Relaxed structures from a DFT study of Co on Si's site in Si (Fd-3m)

They can include metastable forms and reference structures, such as a clean host or a free molecule. Learned potentials proposed many of the starting structures, and made any amorphous part.

A periodic cell (CoSi215, charge -1, net moment 2 μB), relaxed in HSE06:
216
Lattice="16.3327 0 0 0 0 16.3327 0 -16.3327 0" pbc="T T T"
Si 0.681 -15.653 0.681
Si 6.127 -15.653 0.675
Si 11.565 -15.652 0.682
Si 3.406 -12.932 0.68
Si 8.845 -12.932 0.677
Si 14.29 -12.93 0.682
Si 0.682 -10.201 0.687
Si 6.125 -10.208 0.68
Si 11.568 -10.21 0.679
Si 3.404 -7.484 0.679
Si 8.848 -7.485 0.68
Si 14.29 -7.492 0.687
Si 0.682 -4.764 0.682
Si 6.127 -4.762 0.678
Si 11.566 -4.762 0.68
Si 3.408 -2.042 0.682
Si 8.845 -2.04 0.675
Si 14.291 -2.041 0.681
Si 4.77 -14.292 2.04
Si 10.203 -14.292 2.043
Si 15.652 -14.291 2.041
Si 2.044 -11.57 2.04
Si 7.486 -11.57 2.041
Si 12.928 -11.57 2.042
Si 4.763 -8.847 2.041
Si 10.209 -8.847 2.041
Si 15.652 -8.847 2.041
Si 2.044 -6.124 2.042
Si 7.486 -6.124 2.041
Si 12.928 -6.124 2.041
Si 4.77 -3.401 2.043
Si 10.203 -3.401 2.04
Si 15.652 -3.402 2.041
Si 2.044 -0.68 2.041
Si 7.486 -0.68 2.041
Si 12.928 -0.68 2.041
Si 3.408 -15.652 3.401
Si 8.845 -15.653 3.408
Si 14.291 -15.653 3.402
Si 0.682 -12.929 3.401
Si 6.127 -12.932 3.405
Si 11.566 -12.932 3.403
Si 3.404 -10.21 3.404
Si 8.848 -10.208 3.403
Si 14.29 -10.201 3.396
Si 0.682 -7.492 3.396
Si 6.125 -7.485 3.403
Si 11.568 -7.484 3.404
Si 3.406 -4.762 3.403
Si 8.845 -4.762 3.405
Si 14.29 -4.764 3.401
Si 0.681 -2.041 3.402
Si 6.127 -2.04 3.408
Si 11.565 -2.042 3.401
Si 15.655 -11.554 4.749
Si 15.65 -6.139 4.749
Si 2.044 -14.293 4.761
Si 7.483 -14.294 4.772
Si 12.931 -14.289 4.763
Si 4.764 -11.572 4.766
Si 10.206 -11.571 4.766
Si 2.044 -8.846 4.764
Si 7.486 -8.847 4.764
Si 12.928 -8.848 4.764
Si 4.766 -6.122 4.766
Si 10.208 -6.122 4.766
Si 2.042 -3.404 4.763
Si 7.489 -3.399 4.772
Si 12.929 -3.4 4.761
Si 4.76 -0.683 4.769
Si 10.213 -0.678 4.769
Si 15.652 -0.68 4.764
Si 6.117 -15.654 6.134
Si 11.586 -15.66 6.133
Si 0.681 -15.647 6.122
Si 3.401 -12.932 6.127
Si 8.851 -12.936 6.131
Si 14.292 -12.905 6.1
Si 0.682 -10.206 6.124
Si 6.127 -10.211 6.126
Si 11.566 -10.208 6.127
Si 3.406 -7.486 6.127
Si 8.845 -7.483 6.126
Si 14.29 -7.487 6.124
Si 0.68 -4.788 6.1
Si 6.121 -4.757 6.131
Si 11.571 -4.761 6.127
Si 3.387 -2.034 6.133
Si 8.855 -2.04 6.134
Si 14.291 -2.046 6.122
Si 15.652 -14.253 7.448
Si 15.653 -3.44 7.448
Si 4.743 -14.304 7.499
Si 10.221 -14.295 7.49
Si 2.044 -11.566 7.488
Si 7.483 -11.577 7.489
Si 12.931 -11.568 7.484
Si 4.77 -8.845 7.487
Si 10.203 -8.848 7.487
Si 15.652 -8.847 7.486
Si 2.042 -6.125 7.484
Si 7.489 -6.116 7.489
Si 12.929 -6.128 7.488
Si 4.752 -3.398 7.49
Si 10.229 -3.39 7.499
Si 1.996 -0.702 7.503
Si 7.486 -0.68 7.492
Si 12.977 -0.659 7.504
Si 14.393 -15.638 8.833
Si 0.681 -12.927 8.842
Si 6.117 -12.939 8.849
Si 3.408 -10.206 8.847
Si 8.845 -10.213 8.848
Si 14.291 -10.208 8.847
Si 0.681 -7.486 8.847
Si 6.127 -7.48 8.848
Si 11.565 -7.487 8.847
Si 8.855 -4.754 8.849
Si 14.291 -4.766 8.842
Si 0.58 -2.055 8.833
Si 3.361 -15.661 8.856
Si 8.856 -15.656 8.851
Si 11.586 -12.938 8.854
Si 3.387 -4.755 8.855
Si 6.116 -2.038 8.851
Si 11.611 -2.033 8.856
Si 1.996 -14.309 10.229
Si 7.486 -14.297 10.208
Si 12.977 -14.309 10.186
Si 4.76 -11.574 10.211
Si 10.213 -11.574 10.205
Si 15.652 -11.569 10.208
Si 2.044 -8.847 10.208
Si 7.486 -8.847 10.208
Si 12.928 -8.847 10.208
Si 4.76 -6.119 10.205
Si 10.212 -6.119 10.211
Si 15.652 -6.124 10.208
Si 1.996 -3.385 10.186
Si 7.486 -3.396 10.208
Si 12.976 -3.385 10.23
Si 4.742 -0.68 10.208
Si 10.23 -0.68 10.208
Co 15.652 -0.68 10.208
Si 6.116 -15.656 11.565
Si 11.611 -15.661 11.56
Si 0.579 -15.638 11.583
Si 3.387 -12.938 11.561
Si 8.855 -12.939 11.567
Si 14.291 -12.928 11.573
Si 0.681 -10.208 11.568
Si 6.127 -10.213 11.568
Si 11.565 -10.206 11.569
Si 3.408 -7.487 11.569
Si 8.845 -7.48 11.568
Si 14.291 -7.486 11.568
Si 0.681 -4.766 11.574
Si 6.117 -4.754 11.567
Si 11.585 -4.755 11.561
Si 14.393 -2.055 11.582
Si 3.361 -2.032 11.56
Si 8.856 -2.038 11.565
Si 4.752 -14.295 12.926
Si 10.229 -14.304 12.917
Si 2.042 -11.568 12.931
Si 7.489 -11.577 12.927
Si 12.929 -11.566 12.927
Si 4.77 -8.848 12.929
Si 10.203 -8.845 12.929
Si 15.652 -8.847 12.93
Si 2.043 -6.128 12.927
Si 7.483 -6.116 12.927
Si 12.931 -6.125 12.932
Si 4.743 -3.39 12.917
Si 10.22 -3.398 12.926
Si 1.996 -0.659 12.912
Si 7.486 -0.68 12.924
Si 12.976 -0.702 12.912
Si 15.653 -14.254 12.967
Si 15.651 -3.44 12.967
Si 3.387 -15.66 14.283
Si 8.855 -15.654 14.282
Si 14.291 -15.648 14.293
Si 0.68 -12.905 14.316
Si 6.121 -12.936 14.285
Si 11.571 -12.933 14.288
Si 3.406 -10.208 14.289
Si 8.845 -10.211 14.289
Si 14.29 -10.206 14.291
Si 0.682 -7.487 14.291
Si 6.127 -7.483 14.289
Si 11.566 -7.486 14.289
Si 3.401 -4.761 14.288
Si 8.851 -4.757 14.285
Si 14.292 -4.788 14.316
Si 0.681 -2.046 14.293
Si 6.117 -2.04 14.282
Si 11.585 -2.034 14.283
Si 7.489 -14.294 15.644
Si 4.766 -11.571 15.65
Si 10.208 -11.572 15.649
Si 4.764 -6.122 15.649
Si 10.206 -6.122 15.65
Si 7.483 -3.399 15.644
Si 4.76 -0.678 15.647
Si 10.212 -0.683 15.647
Si 2.042 -14.289 15.653
Si 12.929 -14.294 15.655
Si 15.65 -11.554 15.667
Si 2.044 -8.848 15.651
Si 7.486 -8.847 15.651
Si 12.928 -8.846 15.651
Si 15.655 -6.14 15.667
Si 2.043 -3.4 15.655
Si 12.931 -3.404 15.653
Si 15.652 -0.68 15.652
